Relaxed point defects in HC2Si2 (P3m1)

Each is one defect in a periodic cell, named by the atoms that it adds and removes. Nearby atoms may have rearranged, and its site needn't be the most stable one. Unless it was free, the lattice is the bulk crystal's, which may come from another functional.

One interstitial C atom (C49H24Si48, charge -1, atomic moments summing to 0.5 μB), loosely relaxed in r2SCAN+rVV10:
121
Lattice="9.2487 5.3397 0 0 10.6795 0 0 0 12.3939" pbc="T T T"
H 4.621 2.668 0.096
H 1.536 2.75 0.127
H 0.018 5.347 0.106
H 3.08 5.334 0.101
H 6.176 5.343 0.103
H 1.542 8.016 0.102
H 4.635 8.026 0.105
H 7.711 8.012 0.098
H 3.148 10.639 0.132
H 6.157 10.682 0.101
H 7.719 13.36 0.102
H 9.244 16.015 0.099
C 0.006 0.006 1.203
C 1.544 2.69 1.227
C 4.627 2.672 1.2
C 0.008 5.347 1.209
C 3.089 5.343 1.204
C 6.172 5.343 1.207
C 1.547 8.012 1.206
C 4.633 8.014 1.209
C 7.711 8.016 1.202
C 3.102 10.673 1.232
C 6.171 10.685 1.205
C 7.713 13.356 1.206
Si 0.004 1.787 1.781
Si 3.089 1.783 1.785
Si 1.549 4.462 1.799
Si 4.631 4.451 1.78
Si 7.715 4.454 1.788
Si 0.007 7.128 1.784
Si 3.09 7.122 1.776
Si 6.175 7.123 1.782
Si 1.549 9.79 1.781
Si 4.638 9.79 1.799
Si 7.714 9.795 1.777
Si 6.172 12.465 1.778
C 0.002 1.784 3.673
C 3.086 1.783 3.678
C 1.549 4.46 3.685
C 4.63 4.451 3.674
C 7.709 4.451 3.684
C 0.007 7.127 3.678
C 3.093 7.118 3.666
C 6.174 7.123 3.676
C 1.545 9.791 3.673
C 4.636 9.792 3.683
C 7.711 9.799 3.668
C 6.171 12.464 3.672
Si 1.541 0.89 4.297
Si 0.002 3.567 4.29
Si 3.091 3.562 4.301
Si 6.167 3.559 4.307
Si 1.55 6.239 4.302
Si 4.633 6.231 4.296
Si 7.715 6.231 4.305
Si 0.006 8.906 4.307
Si 3.089 8.895 4.287
Si 6.176 8.903 4.298
Si 4.632 11.576 4.298
Si 7.715 11.577 4.297
C 3.088 3.563 6.19
C 6.16 3.556 6.207
C 1.549 6.239 6.187
C 4.632 6.23 6.185
C 7.714 6.23 6.195
C 0.004 8.907 6.196
C 3.089 8.887 6.158
C 6.172 8.906 6.182
C 9.245 8.91 6.168
C 1.543 11.568 6.183
C 4.631 11.574 6.183
C 7.713 11.578 6.187
Si 1.533 2.678 6.787
Si 0.01 5.347 6.804
Si 3.088 5.346 6.81
Si 6.172 5.341 6.817
Si 1.551 8.025 6.829
Si 4.63 8.013 6.799
Si 7.715 8.014 6.808
Si 0.009 10.681 6.843
Si 3.091 10.658 6.779
Si 6.174 10.685 6.806
Si 4.612 13.341 6.84
Si 7.714 13.356 6.82
C 1.53 2.705 8.643
C 3.13 10.642 8.614
C 6.165 5.338 8.709
C 9.244 5.35 8.737
C 0.009 5.357 8.695
C 3.09 5.357 8.7
C 4.638 8.008 8.688
C 7.72 8.017 8.681
C 1.553 8.06 8.696
C 6.183 10.686 8.695
C 7.708 13.354 8.712
C 4.599 2.659 8.771
Si 1.55 4.456 9.278
Si 4.618 4.46 9.323
Si 7.715 4.456 9.313
Si 6.185 7.129 9.289
Si 0.035 7.151 9.294
Si 3.072 7.153 9.29
Si 4.635 9.792 9.267
Si 7.725 9.789 9.289
Si 3.003 12.392 9.309
Si 6.172 12.455 9.323
Si 0.042 1.785 9.358
Si 1.58 9.947 9.494
C 2.074 11.704 10.691
H 1.553 4.442 10.779
H 7.669 4.439 10.812
H 4.62 4.504 10.821
H 0.017 7.121 10.794
H 3.097 7.136 10.791
H 6.182 7.136 10.789
H 9.04 7.307 10.821
H 4.629 9.795 10.769
H 7.719 9.79 10.789
H 6.209 12.429 10.821
H 1.459 9.343 10.87
H 1.881 1.102 11.744

Si in place of one C atom (C47H24Si49, charge +4), loosely relaxed in r2SCAN+rVV10:
120
Lattice="9.2487 5.3397 0 0 10.6795 0 0 0 12.3939" pbc="T T T"
H 1.503 2.693 0.069
H 4.625 2.677 0.083
H 0.001 5.312 0.063
H 6.151 5.333 0.072
H 3.07 5.365 0.079
H 1.807 7.884 0.063
H 4.612 8.024 0.082
H 7.739 8.034 0.07
H 3.086 10.683 0.068
H 6.166 10.726 0.073
H 7.431 13.228 0.06
Si 0.002 9.204 0.481
C 1.483 8.05 1.117
C 7.764 13.393 1.111
C 1.55 2.66 1.169
C 4.633 2.7 1.187
C 3.06 5.365 1.182
C 6.135 5.379 1.173
C 4.608 8.039 1.186
C 7.694 8.001 1.171
C 9.247 10.647 1.166
C 3.109 10.725 1.168
C 6.183 10.716 1.177
Si 3.097 1.81 1.796
Si 1.547 4.469 1.799
Si 4.584 4.463 1.797
Si 3.14 7.108 1.832
Si 6.146 7.148 1.795
Si 4.653 9.803 1.796
Si 7.698 9.81 1.795
Si 9.247 12.343 1.822
Si 6.096 12.446 1.834
Si 7.464 4.424 1.929
Si 9.247 7.396 1.89
Si 1.774 9.774 1.928
C 3.083 1.794 3.671
C 1.539 4.459 3.674
C 4.619 4.465 3.674
C 7.709 4.46 3.708
C 3.075 7.137 3.678
C 6.161 7.133 3.671
C 9.247 7.11 3.68
C 1.538 9.8 3.709
C 4.626 9.805 3.673
C 7.705 9.8 3.671
C 6.171 12.478 3.679
C 9.247 12.468 3.66
Si 1.56 0.921 4.339
Si 3.08 3.571 4.328
Si 6.128 3.559 4.35
Si 1.547 6.232 4.328
Si 4.627 6.239 4.326
Si 7.687 6.26 4.339
Si 0 8.891 4.334
Si 6.167 8.911 4.326
Si 9.248 8.944 4.338
Si 4.62 11.579 4.325
Si 7.7 11.572 4.328
Si 3.121 8.897 4.35
C 1.54 0.902 6.202
C 0 3.565 6.204
C 3.082 3.571 6.203
C 6.164 3.574 6.207
C 1.539 6.241 6.196
C 4.618 6.246 6.194
C 7.708 6.242 6.202
C 0.001 8.908 6.196
C 3.086 8.912 6.207
C 6.167 8.911 6.201
C 4.632 11.586 6.193
C 7.71 11.58 6.196
Si 0 0.009 6.837
Si 1.545 2.682 6.842
Si 4.621 2.681 6.839
Si 0.001 5.351 6.833
Si 3.083 5.351 6.834
Si 6.157 5.359 6.824
Si 1.544 8.017 6.83
Si 4.63 8.02 6.839
Si 7.706 8.022 6.842
Si 3.094 10.698 6.821
Si 6.168 10.69 6.833
Si 7.707 13.357 6.83
C 0.001 0.002 8.74
C 1.541 2.678 8.729
C 4.628 2.684 8.727
C 0.002 5.349 8.718
C 3.08 5.353 8.722
C 6.152 5.363 8.694
C 1.544 8.021 8.716
C 4.624 8.024 8.727
C 7.711 8.019 8.729
C 3.101 10.703 8.691
C 6.172 10.692 8.722
C 7.708 13.361 8.716
Si 0.002 1.789 9.34
Si 3.088 1.791 9.326
Si 1.544 4.46 9.33
Si 4.625 4.467 9.322
Si 7.675 4.466 9.294
Si 0.002 7.128 9.31
Si 3.085 7.13 9.324
Si 6.166 7.131 9.327
Si 1.579 9.807 9.287
Si 4.629 9.806 9.321
Si 7.711 9.8 9.329
Si 6.169 12.47 9.323
H 0 1.768 10.845
H 1.539 4.467 10.832
H 4.64 4.477 10.824
H 7.531 4.481 10.783
H 0.001 7.106 10.818
H 3.065 7.136 10.829
H 6.168 7.109 10.829
H 1.721 9.825 10.778
H 4.609 9.818 10.823
H 7.714 9.807 10.831
H 3.085 12.446 10.827
H 6.187 12.475 10.829
H 0.059 9.409 11.459

Si in place of one C atom (C47H24Si49, charge +6), loosely relaxed in r2SCAN+rVV10:
120
Lattice="9.2487 5.3397 0 0 10.6795 0 0 0 12.3939" pbc="T T T"
H 1.535 2.7 0.079
H 4.642 2.683 0.083
H 3.086 5.346 0.085
H 6.154 5.342 0.087
H 9.218 5.328 0.08
H 1.538 7.986 0.083
H 4.616 8.003 0.086
H 7.68 8.026 0.084
H 3.101 10.666 0.079
H 6.166 10.684 0.087
H 9.241 10.684 0.086
H 7.701 13.341 0.086
C 1.536 2.676 1.185
C 4.635 2.679 1.189
C 3.08 5.337 1.19
C 6.163 5.343 1.192
C 9.239 5.339 1.186
C 1.537 7.993 1.188
C 4.617 8.01 1.191
C 7.687 8.02 1.189
C 3.084 10.677 1.184
C 6.161 10.683 1.192
C 9.243 10.678 1.191
C 7.706 13.35 1.192
Si 3.094 1.789 1.692
Si 7.694 4.444 1.75
Si 9.229 7.13 1.694
Si 1.538 9.773 1.692
Si 4.632 9.783 1.749
Si 1.538 4.462 1.75
Si 4.624 4.457 1.752
Si 3.084 7.112 1.752
Si 6.154 7.119 1.752
Si 7.701 9.798 1.753
Si 6.171 12.459 1.752
Si 9.241 12.452 1.751
C 3.096 1.786 3.673
C 7.701 4.447 3.671
C 1.54 4.457 3.671
C 4.627 4.451 3.669
C 3.081 7.116 3.669
C 6.161 7.119 3.67
C 9.235 7.127 3.674
C 1.542 9.775 3.673
C 4.63 9.785 3.671
C 7.703 9.792 3.671
C 6.168 12.462 3.669
C 9.247 12.457 3.669
Si 1.541 0.89 3.906
Si 3.085 3.584 4.235
Si 7.684 6.218 4.238
Si 3.104 8.884 4.235
Si 9.247 8.925 4.238
Si 4.648 11.557 4.234
Si 9.229 14.225 4.235
Si 6.159 3.555 4.269
Si 1.541 6.238 4.268
Si 4.623 6.228 4.26
Si 6.174 8.893 4.268
Si 7.707 11.57 4.26
C 3.128 3.573 6.174
C 1.542 6.233 6.203
C 4.626 6.224 6.188
C 7.681 6.251 6.177
C 0.013 8.858 6.174
C 3.078 8.861 6.174
C 6.172 8.896 6.203
C 9.217 8.912 6.179
C 4.659 11.595 6.174
C 7.714 11.573 6.189
C 6.165 14.237 6.204
Si 1.549 3.021 6.798
Si 6.12 5.321 6.822
Si 3.091 5.389 6.823
Si 1.546 7.99 6.832
Si 4.663 7.978 6.821
Si 7.695 8.017 6.834
Si 3.393 10.504 6.796
Si 6.215 10.661 6.821
Si 9.243 10.727 6.821
Si 7.67 13.318 6.823
Si 4.644 13.357 6.833
Si 8.944 15.837 6.799
Si 1.54 0.894 7.865
C 0.065 0.039 8.713
C 1.539 2.6 8.727
C 3.089 5.328 8.727
C 6.174 5.348 8.727
C 1.546 7.981 8.738
C 4.617 8.013 8.723
C 7.683 8.025 8.74
C 3.022 10.714 8.72
C 6.162 10.688 8.724
C 9.247 10.672 8.726
C 4.652 13.362 8.74
C 7.723 13.353 8.728
Si 7.661 4.422 9.355
Si 1.544 4.507 9.356
Si 4.636 4.462 9.37
Si 3.097 7.104 9.368
Si 6.152 7.12 9.369
Si 4.679 9.76 9.354
Si 7.703 9.805 9.369
Si 9.246 12.445 9.37
Si 6.188 12.459 9.37
Si 9.128 7.189 9.468
Si 1.543 9.65 9.465
Si 3.205 12.529 9.469
H 1.54 4.267 10.826
H 7.893 4.56 10.821
H 4.471 9.878 10.823
H 0.031 1.742 10.933
H 3.05 1.762 10.935
H 4.634 4.457 10.861
H 0.001 7.111 10.861
H 3.095 7.111 10.86
H 6.155 7.123 10.861
H 1.524 9.835 10.929
H 7.702 9.799 10.861
H 6.182 12.456 10.861

Si in place of one C atom (C47H24Si49, charge -2), loosely relaxed in r2SCAN+rVV10:
120
Lattice="9.2487 5.3397 0 0 10.6795 0 0 0 12.3939" pbc="T T T"
H 1.489 2.658 0.103
H 4.628 2.68 0.09
H 3.076 5.343 0.104
H 6.191 5.306 0.103
H 4.592 8.028 0.083
H 7.75 8.004 0.103
H 1.537 8.057 0.106
H 3.039 10.659 0.106
H 6.159 10.684 0.104
H 9.241 10.672 0.09
H 7.691 13.4 0.104
H 0.004 10.676 0.206
C 1.527 2.671 1.206
C 4.617 2.673 1.193
C 3.076 5.343 1.208
C 6.166 5.337 1.206
C 1.533 8.022 1.209
C 4.613 8.016 1.186
C 7.709 8.01 1.205
C 3.068 10.68 1.209
C 6.159 10.683 1.208
C 9.242 10.684 1.194
C 7.699 13.361 1.207
C 9.246 5.341 1.334
Si 3.073 1.783 1.768
Si 1.532 4.45 1.78
Si 4.623 4.451 1.781
Si 7.704 4.452 1.822
Si 3.075 7.127 1.778
Si 6.16 7.123 1.759
Si 9.245 7.121 1.822
Si 1.535 9.793 1.825
Si 4.613 9.792 1.778
Si 7.705 9.79 1.781
Si 6.161 12.467 1.78
Si 9.241 12.467 1.769
C 6.159 7.123 3.644
C 3.077 1.784 3.656
C 4.62 4.45 3.673
C 7.692 4.446 3.702
C 1.535 4.454 3.672
C 3.08 7.125 3.67
C 9.244 7.134 3.702
C 1.55 9.785 3.705
C 4.619 9.789 3.67
C 7.705 9.793 3.673
C 6.159 12.463 3.672
C 9.242 12.463 3.656
Si 1.535 0.886 4.315
Si 3.078 3.556 4.287
Si 6.16 3.56 4.311
Si 1.534 6.237 4.287
Si 4.628 6.234 4.284
Si 7.702 6.233 4.305
Si 0 8.908 4.315
Si 3.084 8.899 4.311
Si 6.165 8.894 4.284
Si 9.246 8.905 4.31
Si 4.614 11.572 4.286
Si 7.709 11.575 4.287
C 0.002 3.562 6.201
C 3.08 3.553 6.174
C 1.538 6.236 6.172
C 4.631 6.229 6.171
C 7.685 6.243 6.165
C 0.006 8.89 6.179
C 3.09 8.895 6.201
C 6.169 8.894 6.171
C 1.553 11.569 6.177
C 4.618 11.569 6.171
C 7.712 11.576 6.174
C 6.165 14.236 6.201
Si 1.542 2.65 6.819
Si 0.004 5.345 6.807
Si 3.085 5.338 6.764
Si 6.181 5.347 6.812
Si 1.534 8.017 6.813
Si 4.634 8.004 6.807
Si 7.709 7.993 6.812
Si 3.073 10.683 6.812
Si 6.168 10.679 6.764
Si 4.621 13.343 6.807
Si 7.725 13.36 6.82
Si 9.231 5.352 6.865
C 3.09 5.332 8.627
C 6.176 10.678 8.627
C 1.566 2.685 8.699
C 0.008 5.338 8.711
C 6.144 5.339 8.695
C 1.561 7.976 8.696
C 4.635 8.003 8.714
C 7.695 8.028 8.694
C 3.121 10.679 8.695
C 4.629 13.343 8.711
C 7.705 13.321 8.7
Si 1.575 4.464 9.281
Si 4.599 4.457 9.279
Si 0.01 7.128 9.301
Si 3.097 7.078 9.281
Si 6.187 7.107 9.3
Si 4.667 9.798 9.281
Si 7.688 9.807 9.279
Si 3.081 12.446 9.3
Si 6.169 12.422 9.281
Si 0.003 2.037 9.542
Si 7.487 14.998 9.544
Si 1.788 9.647 9.551
Si 0.011 10.674 10.518
H 0.004 2.952 10.753
H 1.679 4.527 10.77
H 4.49 4.515 10.768
H 3.096 6.953 10.769
H 0.018 7.118 10.801
H 6.192 7.104 10.8
H 2.586 9.186 10.754
H 4.774 9.862 10.769
H 7.583 9.873 10.768
H 6.166 12.301 10.77
H 3.091 12.443 10.8
H 6.694 14.539 10.755

Si in place of one C atom (C47H24Si49, charge +5, atomic moments summing to 0.4 μB), loosely relaxed in r2SCAN+rVV10:
120
Lattice="9.2487 5.3397 0 0 10.6795 0 0 0 12.3939" pbc="T T T"
H 1.527 2.699 0.087
H 4.625 2.685 0.091
H 6.147 5.346 0.086
H 9.216 5.336 0.087
H 3.074 5.352 0.089
H 1.529 7.999 0.09
H 4.604 8.015 0.087
H 7.677 8.026 0.084
H 3.091 10.675 0.083
H 6.15 10.693 0.088
H 9.234 10.689 0.086
H 7.69 13.348 0.089
C 1.527 2.681 1.192
C 4.622 2.684 1.196
C 3.07 5.345 1.194
C 6.154 5.348 1.191
C 9.231 5.345 1.192
C 1.528 8.003 1.195
C 4.606 8.018 1.191
C 7.68 8.025 1.19
C 3.073 10.684 1.188
C 6.149 10.69 1.192
C 9.234 10.684 1.191
C 7.695 13.356 1.194
Si 3.083 1.792 1.707
Si 9.221 7.135 1.706
Si 1.53 9.782 1.707
Si 1.528 4.469 1.756
Si 4.615 4.464 1.756
Si 7.684 4.451 1.755
Si 3.075 7.121 1.759
Si 6.143 7.126 1.752
Si 4.621 9.79 1.757
Si 7.689 9.805 1.752
Si 6.16 12.464 1.76
Si 9.231 12.459 1.755
C 3.086 1.789 3.682
C 1.531 4.461 3.672
C 4.616 4.455 3.668
C 7.692 4.452 3.672
C 3.072 7.124 3.672
C 6.148 7.128 3.663
C 9.221 7.136 3.678
C 1.536 9.782 3.683
C 4.618 9.793 3.673
C 7.689 9.8 3.664
C 6.155 12.466 3.673
C 9.239 12.463 3.668
Si 1.527 0.898 3.923
Si 3.076 3.588 4.247
Si 7.665 6.226 4.242
Si 9.229 8.939 4.243
Si 9.222 14.23 4.245
Si 6.149 3.559 4.276
Si 1.533 6.244 4.276
Si 4.614 6.233 4.267
Si 3.1 8.89 4.263
Si 6.161 8.901 4.275
Si 4.639 11.559 4.263
Si 7.698 11.577 4.267
C 3.101 3.558 6.174
C 6.158 3.559 6.202
C 1.538 6.236 6.202
C 4.617 6.218 6.186
C 7.644 6.258 6.168
C 0.013 8.884 6.173
C 3.094 8.854 6.192
C 6.161 8.902 6.201
C 9.191 8.944 6.169
C 4.666 11.583 6.192
C 7.71 11.584 6.187
Si 1.501 2.974 6.768
Si 8.962 5.217 6.769
Si 6.113 5.323 6.814
Si 3.083 5.376 6.819
Si 1.551 8 6.831
Si 4.654 7.975 6.823
Si 7.683 8.025 6.823
Si 3.35 10.523 6.842
Si 6.208 10.671 6.824
Si 9.236 10.734 6.813
Si 4.635 13.347 6.832
Si 7.675 13.33 6.819
Si 1.568 11.559 7.751
C 1.565 2.571 8.708
C 0.016 5.317 8.715
C 3.103 5.313 8.72
C 6.196 5.339 8.716
C 1.559 7.977 8.738
C 4.634 7.998 8.726
C 7.701 8.015 8.729
C 0.101 10.712 8.694
C 6.182 10.68 8.726
C 7.742 13.347 8.72
C 4.662 13.352 8.738
C 3.085 10.68 8.833
Si 1.562 4.477 9.332
Si 7.697 15.101 9.33
Si 4.656 4.452 9.358
Si 0.016 7.093 9.358
Si 3.11 7.092 9.359
Si 6.168 7.109 9.358
Si 9.163 7.169 9.429
Si 4.707 9.744 9.39
Si 7.719 9.796 9.358
Si 6.204 12.453 9.36
Si 1.573 9.657 9.465
Si 3.216 12.5 9.469
H 1.541 4.247 10.802
H 4.647 4.454 10.849
H 7.904 4.563 10.796
H 0.01 7.099 10.849
H 6.186 7.106 10.849
H 7.731 9.783 10.849
H 0.046 1.737 10.9
H 3.054 1.832 10.94
H 3.097 7.096 10.85
H 1.468 9.798 10.934
H 4.666 9.767 10.879
H 6.193 12.46 10.852

Si in place of one C atom (C47H24Si49, charge -1, atomic moments summing to 0.5 μB), loosely relaxed in r2SCAN+rVV10:
120
Lattice="9.2487 5.3397 0 0 10.6795 0 0 0 12.3939" pbc="T T T"
H 1.503 2.664 0.105
H 4.626 2.677 0.093
H 3.079 5.342 0.103
H 6.185 5.313 0.103
H 1.544 8.045 0.105
H 4.606 8.02 0.091
H 7.74 8.006 0.103
H 3.053 10.658 0.105
H 6.162 10.682 0.103
H 9.243 10.675 0.093
H 7.693 13.385 0.105
H -0.001 0 0.164
C 1.53 2.67 1.208
C 4.619 2.672 1.197
C 3.079 5.342 1.207
C 6.167 5.337 1.207
C 1.538 8.019 1.209
C 4.619 8.012 1.195
C 7.71 8.009 1.207
C 3.073 10.677 1.209
C 6.162 10.682 1.207
C 9.244 10.683 1.197
C 7.701 13.358 1.208
C 9.246 5.341 1.285
Si 3.076 1.78 1.769
Si 1.536 4.451 1.777
Si 4.623 4.451 1.777
Si 7.705 4.452 1.809
Si 3.079 7.123 1.778
Si 6.166 7.12 1.767
Si 9.246 7.12 1.809
Si 1.538 9.791 1.811
Si 4.619 9.79 1.777
Si 7.706 9.79 1.777
Si 6.162 12.463 1.777
Si 9.245 12.465 1.77
C 3.079 1.779 3.661
C 4.623 4.448 3.672
C 7.701 4.448 3.698
C 1.538 4.451 3.671
C 3.083 7.122 3.672
C 6.167 7.119 3.659
C 9.247 7.126 3.698
C 1.546 9.787 3.7
C 4.623 9.788 3.672
C 7.708 9.791 3.672
C 6.163 12.462 3.672
C 9.247 12.463 3.661
Si 1.54 0.889 4.311
Si 0 3.563 4.306
Si 3.081 3.553 4.286
Si 6.163 3.559 4.306
Si 1.537 6.234 4.286
Si 4.63 6.231 4.286
Si 7.707 6.23 4.311
Si 0 8.902 4.312
Si 3.086 8.898 4.306
Si 6.167 8.894 4.286
Si 4.619 11.572 4.286
Si 7.712 11.574 4.286
C 0.001 3.563 6.198
C 3.082 3.555 6.173
C 1.538 6.235 6.173
C 4.633 6.229 6.174
C 7.701 6.233 6.194
C 0.001 8.89 6.195
C 3.089 8.896 6.199
C 6.17 8.893 6.173
C 1.551 11.573 6.194
C 4.618 11.569 6.173
C 7.711 11.573 6.173
C 6.163 14.236 6.199
Si 1.542 2.664 6.817
Si 0.002 5.345 6.809
Si 3.085 5.339 6.768
Si 6.174 5.339 6.817
Si 1.541 8.013 6.818
Si 4.632 8.005 6.808
Si 7.712 8.003 6.817
Si 3.079 10.678 6.817
Si 6.167 10.678 6.768
Si 4.621 13.345 6.809
Si 7.712 13.352 6.818
Si 0.002 10.679 6.873
C 3.086 5.336 8.628
C 6.171 10.679 8.628
C 1.568 2.702 8.698
C 0.004 5.344 8.714
C 6.128 5.34 8.7
C 1.564 7.969 8.699
C 4.633 8.005 8.716
C 7.688 8.042 8.699
C 3.129 10.68 8.698
C 4.622 13.343 8.714
C 7.692 13.31 8.699
Si 1.576 4.481 9.287
Si 4.584 4.456 9.285
Si 0.005 7.131 9.309
Si 3.101 7.073 9.288
Si 6.181 7.111 9.31
Si 4.673 9.797 9.288
Si 7.681 9.822 9.285
Si 3.075 12.449 9.309
Si 6.156 12.414 9.287
Si 0.004 2.098 9.545
Si 1.826 9.625 9.546
Si 7.434 14.967 9.547
Si 0.005 10.676 10.328
H -0.001 2.975 10.771
H 6.672 3.853 10.773
H 1.677 4.538 10.775
H 4.478 4.516 10.773
H 3.098 6.954 10.776
H 0.006 7.139 10.808
H 6.189 7.106 10.808
H 2.586 9.186 10.772
H 4.775 9.859 10.776
H 7.577 9.883 10.773
H 6.156 12.298 10.775
H 3.068 12.443 10.807

Si in place of one H atom (C48H23Si49, charge +3), loosely relaxed in r2SCAN+rVV10:
120
Lattice="9.2487 5.3397 0 0 10.6795 0 0 0 12.3939" pbc="T T T"
H 1.562 2.71 0.093
H 4.628 2.674 0.097
H 3.075 5.338 0.099
H 6.107 5.342 0.093
H 1.558 7.963 0.092
H 4.608 8.013 0.098
H 7.671 8.052 0.093
H 3.127 10.68 0.093
H 6.16 10.678 0.099
H 9.241 10.667 0.097
H 7.679 13.303 0.092
C 9.243 5.339 1.119
C 1.541 2.67 1.197
C 4.623 2.671 1.201
C 3.075 5.338 1.203
C 6.153 5.343 1.197
C 1.534 8.001 1.196
C 4.612 8.01 1.202
C 7.694 8.011 1.197
C 3.082 10.682 1.197
C 6.159 10.678 1.203
C 9.242 10.672 1.202
C 7.702 13.341 1.197
Si 3.089 1.784 1.775
Si 4.61 4.446 1.781
Si 7.665 4.427 1.769
Si 1.538 4.455 1.782
Si 3.083 7.111 1.782
Si 6.149 7.124 1.776
Si 9.242 7.16 1.772
Si 1.573 9.766 1.772
Si 4.628 9.785 1.782
Si 7.699 9.796 1.782
Si 9.243 12.444 1.775
Si 6.155 12.451 1.781
C 3.085 1.781 3.673
C 1.538 4.445 3.683
C 4.621 4.449 3.682
C 7.706 4.45 3.658
C 3.076 7.116 3.683
C 6.155 7.121 3.673
C 9.244 7.114 3.66
C 1.534 9.789 3.659
C 4.619 9.789 3.683
C 7.701 9.786 3.683
C 9.245 12.449 3.673
C 6.163 12.457 3.682
Si 1.549 0.893 4.261
Si 3.081 3.559 4.292
Si 6.157 3.554 4.285
Si 1.539 6.223 4.292
Si 4.619 6.227 4.293
Si 7.693 6.233 4.261
Si 3.086 8.892 4.285
Si 6.161 8.899 4.292
Si 9.245 8.904 4.286
Si 4.624 11.567 4.292
Si 7.702 11.564 4.292
Si 9.245 14.224 4.26
C 3.086 3.559 6.205
C 1.539 6.22 6.206
C 4.618 6.229 6.205
C 7.697 6.231 6.176
C 3.078 8.897 6.198
C 6.158 8.899 6.205
C 9.246 8.893 6.2
C 1.546 11.57 6.176
C 4.626 11.569 6.205
C 7.705 11.561 6.205
C 6.166 14.237 6.199
C 9.246 14.227 6.175
Si 9.247 16.015 6.687
Si 1.547 2.674 6.78
Si 3.082 5.336 6.822
Si 6.155 5.337 6.78
Si 1.543 7.996 6.78
Si 4.623 8.005 6.818
Si 7.699 8.013 6.78
Si 3.091 10.677 6.78
Si 6.164 10.676 6.822
Si 9.247 10.676 6.818
Si 4.623 13.345 6.818
Si 7.702 13.337 6.78
C 9.247 16.015 8.645
C 1.543 2.664 8.74
C 0 5.339 8.724
C 3.082 5.336 8.725
C 6.164 5.339 8.74
C 1.539 8.004 8.741
C 4.627 8.004 8.723
C 7.705 8.004 8.741
C 3.083 10.678 8.741
C 6.166 10.676 8.725
C 4.62 13.343 8.724
C 7.709 13.344 8.74
Si 0.001 1.782 9.099
Si 1.547 9.782 9.095
Si 7.7 15.122 9.1
Si 4.608 4.433 9.343
Si 1.539 4.465 9.343
Si 0 7.102 9.342
Si 3.102 7.108 9.342
Si 6.155 7.122 9.342
Si 4.642 9.773 9.343
Si 7.71 9.805 9.343
Si 6.148 12.447 9.343
Si 3.094 12.462 9.342
H 1.542 4.445 10.837
H 4.624 4.447 10.837
H 0 7.12 10.837
H 3.08 7.115 10.836
H 6.167 7.114 10.837
H 4.624 9.786 10.837
H 7.706 9.784 10.837
H 3.079 12.454 10.838
H 6.166 12.454 10.837
H 0.005 1.357 10.961
H 8.065 4.658 10.956
H 1.173 9.992 10.962
Si 9.243 16.013 11.731

Si in place of one H atom (C48H23Si49, charge -1), loosely relaxed in r2SCAN+rVV10:
120
Lattice="9.2487 5.3397 0 0 10.6795 0 0 0 12.3939" pbc="T T T"
H 1.521 2.651 0.086
H 3.071 5.287 0.111
H 6.07 5.294 0.134
H 1.522 7.915 0.069
H 4.607 7.972 0.096
H 7.661 8.059 0.124
H 9.219 10.619 0.103
H 3.107 10.681 0.064
H 6.172 10.655 0.11
H 4.626 13.341 0.105
H 7.685 13.307 0.094
C 9.173 5.316 1.013
C 1.52 2.635 1.19
C 3.059 5.302 1.215
C 6.114 5.304 1.233
C 1.518 7.97 1.172
C 4.6 7.979 1.2
C 7.674 8.005 1.224
C 9.227 10.643 1.206
C 3.062 10.654 1.167
C 6.148 10.654 1.213
C 4.609 13.322 1.208
C 7.687 13.315 1.198
Si 9.216 7.084 1.736
Si 1.488 9.772 1.673
Si 1.518 4.41 1.784
Si 4.595 4.412 1.81
Si 3.062 7.086 1.775
Si 6.141 7.092 1.786
Si 4.602 9.761 1.768
Si 7.689 9.769 1.807
Si 3.066 12.429 1.764
Si 6.152 12.432 1.788
Si 9.231 12.424 1.771
Si 7.677 15.102 1.753
C 9.237 7.079 3.646
C 1.518 9.766 3.601
C 1.532 4.408 3.679
C 4.613 4.411 3.697
C 3.075 7.082 3.67
C 6.157 7.09 3.678
C 4.618 9.759 3.663
C 7.702 9.764 3.695
C 3.08 12.426 3.656
C 6.166 12.431 3.683
C 9.246 12.425 3.665
C 7.702 15.102 3.656
Si 3.076 3.518 4.305
Si 1.536 6.19 4.294
Si 4.624 6.194 4.305
Si 7.701 6.197 4.292
Si 3.066 8.873 4.258
Si 6.163 8.868 4.303
Si 9.243 8.856 4.304
Si 1.537 11.535 4.262
Si 4.623 11.538 4.288
Si 7.712 11.543 4.311
Si 6.169 14.211 4.304
Si 9.245 14.209 4.27
C 1.558 11.536 6.148
C 0.009 3.51 6.206
C 3.091 3.518 6.194
C 1.551 6.186 6.186
C 4.643 6.191 6.197
C 7.718 6.196 6.182
C 0.013 8.87 6.16
C 3.083 8.869 6.151
C 6.18 8.866 6.192
C 4.641 11.538 6.176
C 7.728 11.543 6.207
C 6.187 14.211 6.205
Si 1.555 2.615 6.832
Si 0.017 5.292 6.831
Si 3.101 5.299 6.809
Si 6.2 5.307 6.847
Si 1.549 7.973 6.785
Si 4.63 7.98 6.786
Si 7.72 7.958 6.849
Si 3.095 10.648 6.78
Si 6.184 10.646 6.81
Si 0.022 10.656 6.791
Si 4.643 13.315 6.812
Si 7.737 13.332 6.834
C 0.059 10.679 8.635
C 1.592 2.616 8.717
C 0.031 5.285 8.733
C 3.117 5.303 8.691
C 1.562 7.968 8.674
C 4.626 7.984 8.661
C 7.714 7.954 8.741
C 3.12 10.646 8.671
C 6.196 10.649 8.694
C 4.665 13.315 8.703
C 7.755 13.329 8.747
C 6.22 5.306 8.77
Si 1.563 9.768 9.24
Si 1.583 4.39 9.337
Si 4.659 4.414 9.318
Si 0.04 7.075 9.317
Si 3.104 7.087 9.277
Si 6.155 7.106 9.315
Si 7.731 9.733 9.344
Si 4.651 9.754 9.277
Si 3.122 12.417 9.297
Si 6.206 12.426 9.312
Si 7.843 15.134 9.409
Si 0.048 1.806 9.545
H 0.047 2.933 10.641
H 1.561 9.746 10.744
H 4.606 4.392 10.815
H 1.704 4.486 10.821
H 0.077 7.087 10.814
H 3.108 7.1 10.777
H 5.99 7.201 10.794
H 4.643 9.74 10.776
H 7.613 9.845 10.827
H 3.16 12.396 10.796
H 6.177 12.411 10.811
Si 8.728 5.569 11.488
H 7.466 6.3 11.677
